Relaxed crystal structures

HgGeS (Pmmn), relaxed in r2SCAN+rVV10:
{"group": "Pmmn", "origin": 2, "cell": {"a": 3.516, "b": 5.369, "c": 7.551}, "sites": [["Hg", "2a", 0.25, 0.25, 0.0412], ["Ge", "2b", 0.25, 0.75, 0.6125], ["S", "2a", 0.25, 0.25, 0.6069]]}

Hg3AsF6 (P-31m), relaxed in r2SCAN+rVV10:
{"group": "P-31m", "cell": {"a": 5.042, "c": 7.221}, "sites": [["Hg", "1a", 0, 0, 0], ["Hg", "2c", "1/3", "2/3", 0], ["As", "1b", 0, 0, 0.5], ["F", "6k", 0.2811, 0, 0.3596]]}

Li2HgTl (P4/mmm), relaxed in r2SCAN+rVV10:
{"group": "P4/mmm", "cell": {"a": 3.333, "c": 6.738}, "sites": [["Li", "2g", 0, 0, 0.2348], ["Hg", "1c", 0.5, 0.5, 0], ["Tl", "1d", 0.5, 0.5, 0.5]]}

Li2HgBi (I4/mmm), relaxed in r2SCAN+rVV10:
{"group": "I4/mmm", "cell": {"a": 4.678, "c": 7.442}, "sites": [["Li", "4d", 0, 0.5, 0.25], ["Hg", "2a", 0, 0, 0], ["Bi", "2b", 0, 0, 0.5]]}

Tl5Hg2Te5 (C2/m), relaxed in r2SCAN+rVV10:
{"group": "C2/m", "cell": {"a": 15.382, "b": 4.646, "c": 12.112, "beta": 110.62}, "sites": [["Tl", "2a", 0, 0, 0], ["Tl", "4i", 0.1564, 0, 0.5531], ["Tl", "4i", 0.2254, 0, 0.8375], ["Hg", "4i", 0.4503, 0, 0.715], ["Te", "2d", 0, 0.5, 0.5], ["Te", "4i", 0.1577, 0, 0.2875], ["Te", "4i", 0.3829, 0, 0.0872]]}

Hg2SiF5 (Cm), relaxed in r2SCAN+rVV10:
{"group": "Cm", "cell": {"a": 5.098, "b": 10.273, "c": 5.516, "beta": 106.15}, "sites": [["Hg", "4b", 0, 0.2133, 0], ["Si", "2a", 0.4435, 0, 0.5511], ["F", "2a", 0.1909, 0, 0.6734], ["F", "2a", 0.2242, 0, 0.2591], ["F", "2a", 0.6673, 0, 0.8403], ["F", "4b", 0.0652, 0.3622, 0.4916]]}

Hg2SiF5 (P21/m), relaxed in r2SCAN+rVV10:
{"group": "P2_1/m", "cell": {"a": 7.839, "b": 5.078, "c": 7.271, "beta": 116.58}, "sites": [["Hg", "2e", 0.4124, 0.25, 0.6987], ["Hg", "2e", 0.6844, 0.25, 0.4189], ["Si", "2e", 0.1611, 0.25, -0.0068], ["F", "2a", 0, 0, 0], ["F", "4f", 0.3035, 0.0133, -0.0132], ["F", "2e", 0.2538, 0.25, 0.2455], ["F", "2e", 0.0328, 0.25, 0.7405]]}
